Relaxed surfaces of Ag2In2TeSe3 (C2)

Miller indices refer to the conventional cell with roughly a = 13.6 Å, b = 6.3 Å, c = 6.3 Å, beta = 117.0°. A slab's termination, or an adsorbate's site, needn't be the most stable one. Unless it was free, the lattice is the bulk crystal's, which may come from another functional.

A (001) slab (6 Ag, 6 In, 9 Se and 3 Te atoms), relaxed in r2SCAN+rVV10 with the first 10 atoms held:
24
Lattice="6.1651 0 0 3.0825 6.7424 0 0 0 30.4217" pbc="T T F"
Ag 6.157 4.985 12.07
Se 4.714 0.185 12.776
In 3.196 2.187 13.479
Se 4.679 4.227 14.121
In 3.196 6.267 14.763
Se 1.631 1.527 15.466
Ag 6.157 3.47 16.172
Te 7.715 5.636 16.909
Ag 3.075 1.06 17.646
Se 4.714 3.003 18.352
Se 7.704 4.211 7.344
Se 4.715 1.575 8.273
In 6.645 6.071 8.65
In 3.205 3.491 9.154
Se 4.55 5.608 10.044
Ag 5.889 0.89 10.497
Te 1.575 2.826 11.329
In 3.194 4.99 19.047
Se 1.535 0.355 19.663
In 6.153 2.344 20.453
Se 7.638 4.489 20.96
Ag 3.451 0.254 21.363
Ag 3.193 3.097 22.105
Te 5.179 1.611 22.93

A (101) slab (10 Ag, 10 In, 15 Se and 5 Te atoms), relaxed in r2SCAN+rVV10:
40
Lattice="6.1651 0 0 0 17.2301 0 0 0 23.2326" pbc="T T F"
Se 4.764 10.953 6.836
Te 4.827 15.399 6.855
Se 4.547 6.743 7.087
Se 4.664 2.601 7.364
Ag 3.651 13.102 7.773
Ag 3.531 0.267 7.909
In 3.603 9.033 7.878
In 3.503 4.71 8.216
Ag 5.723 11.273 9.232
In 6.137 15.375 9.223
Se 1.481 13.211 9.3
In 0.082 2.351 9.413
Ag 5.819 6.863 9.397
Se 1.309 4.708 9.497
Te 1.425 9.036 9.537
Se 1.545 0.255 9.568
In 3.002 13.285 11.382
Ag 3.09 4.931 11.453
Se 4.645 15.325 11.463
Te 4.538 2.562 11.616
Se 4.558 11.177 11.616
Ag 3.09 0.194 11.78
Se 4.645 7.03 11.77
In 3.002 9.07 11.85
Se 1.309 0.417 13.736
Se 1.545 4.87 13.664
Te 1.425 13.319 13.695
In 0.082 2.773 13.819
Ag 5.819 15.492 13.836
Se 1.481 9.144 13.933
In 6.137 6.98 14.009
Ag 5.723 11.082 14.001
In 3.503 0.415 15.016
Ag 3.531 4.858 15.324
In 3.603 13.322 15.355
Ag 3.651 9.253 15.46
Se 4.664 2.524 15.869
Se 4.547 15.612 16.146
Te 4.827 6.955 16.377
Se 4.764 11.402 16.397

A (20-1) slab (6 Ag, 6 In, 9 Se and 3 Te atoms), relaxed in r2SCAN+rVV10 with the first 10 atoms held:
24
Lattice="6.1651 0 0 3.0825 6.8185 0 0 0 30.0684" pbc="T T F"
Se 4.714 5.633 11.841
Ag 6.157 3.583 12.714
Se 4.679 1.469 13.275
Ag 3.075 6.174 13.836
Se 7.796 4.123 14.709
In 3.196 2.118 15.313
Te 1.55 0 16.032
In 6.278 4.701 16.751
Se 4.714 2.695 17.355
Ag 6.157 0.644 18.228
Se 4.251 4.444 7.396
Ag 6.162 5.8 8.166
Ag 5.772 2.882 8.719
Se 4.838 0.362 9.248
In 3.311 5.076 9.693
Te 1.611 2.993 10.531
In 3.191 0.808 11.242
Se 7.719 5.371 18.794
Ag 3.348 3.535 19.459
Se 1.813 1.343 20.024
In 6.226 6.018 20.854
In 5.89 1.732 21.436
Te 4.533 4.069 21.874
Se 7.958 6.602 22.654

A (110) slab (6 Ag, 6 In, 9 Se and 3 Te atoms), relaxed in r2SCAN+rVV10 with the first 10 atoms held:
24
Lattice="6.2477 0 0 -3.0412 6.7611 0 0 0 30.2053" pbc="T T F"
Ag 1.572 5.379 12.031
Te 3.206 3.244 12.687
In 1.576 1.131 13.454
Se 0.065 5.891 14.135
In -1.411 3.856 14.85
Se 0.083 1.817 15.473
Ag 1.8 6.479 16.058
Se 3.307 4.472 16.872
Ag 1.572 2.568 17.518
Te 3.206 0.433 18.174
Te 3.089 6.131 7.258
Se 3.18 1.871 8.428
In 2.003 4.123 8.702
In -1.403 6.73 9.296
Se -0.079 4.576 10.107
Ag 4.692 2.338 10.514
Se 0.128 0.506 11.381
In -1.5 5.12 18.956
Se 0.007 3.075 19.59
In 4.747 1.066 20.424
Se 3.147 5.664 20.955
Ag 1.998 3.139 21.195
Ag 1.766 0.299 21.926
Se 3.631 1.773 22.612

A (11-1) slab (6 Ag, 6 In, 9 Se and 3 Te atoms), relaxed in r2SCAN+rVV10 with the first 8 atoms held:
24
Lattice="7.4136 0 0 -2.2873 7.1248 0 0 0 25.5033" pbc="T T F"
Ag -0.32 6.992 11.588
Se 4.416 0.845 11.683
In 4.466 3.457 11.774
Se -0.496 4.348 11.766
Te 0.645 0.733 13.86
In 0.755 3.507 13.901
Se 3.228 4.322 13.894
Ag 3.153 6.96 13.915
Se -0.349 4.539 6.896
Se 4.476 0.816 7.402
Ag 5.057 3.358 7.946
In -0.041 6.767 7.987
Ag 0.32 3.797 9.295
In 5.717 0.048 9.547
Se 0.715 1.035 9.515
Te 3.115 4.405 9.548
Se -0.557 4.358 15.988
Se 4.379 0.895 16.103
In -0.288 6.957 16.139
Ag 4.134 3.678 16.32
Ag 1.218 3.258 17.541
In 3.655 6.652 17.628
Se 0.739 0.718 18.217
Te 3.329 4.287 18.858

A (210) slab (10 Ag, 10 In, 15 Se and 5 Te atoms), relaxed in r2SCAN+rVV10 with the first 8 atoms held:
40
Lattice="6.2477 0 0 0.1652 17.2301 0 0 0 23.1852" pbc="T T F"
Ag 1.8 2.882 11.506
Se 3.307 0.72 11.638
Se 3.289 5.058 11.62
Se 3.271 9.346 11.65
In 1.741 11.459 11.641
Te 3.372 13.707 11.587
Ag 1.737 15.94 11.645
In 1.795 7.189 11.679
Se 3.515 9.549 6.864
Se 3.23 13.666 7.11
Te 3.252 0.717 7.223
Se 3.486 5.074 7.197
Ag 2.488 7.376 7.824
In 2.257 11.401 7.917
Ag 2.128 3.115 8.057
In 2.154 15.717 8.177
Ag 4.83 13.449 9.232
Ag 4.416 9.315 9.279
In 4.749 5.101 9.373
Te 0.194 7.333 9.404
In 4.844 0.818 9.507
Se 0.037 2.941 9.54
Se 0.239 11.389 9.482
Se 6.299 15.732 9.592
Te 6.237 2.986 13.637
In 4.824 0.539 13.78
Se 0.235 7.305 13.786
Se 0.242 11.388 13.77
Se 0.257 15.706 13.806
Ag 4.664 5.341 13.888
In 4.981 13.531 13.946
Ag 4.55 9.483 13.983
In 2.196 2.891 15.203
Ag 2.407 11.407 15.289
Ag 2.414 15.655 15.253
In 2.206 7.227 15.416
Se 3.343 0.733 15.908
Se 3.625 13.575 16.061
Se 3.294 4.985 16.15
Te 3.555 9.245 16.516
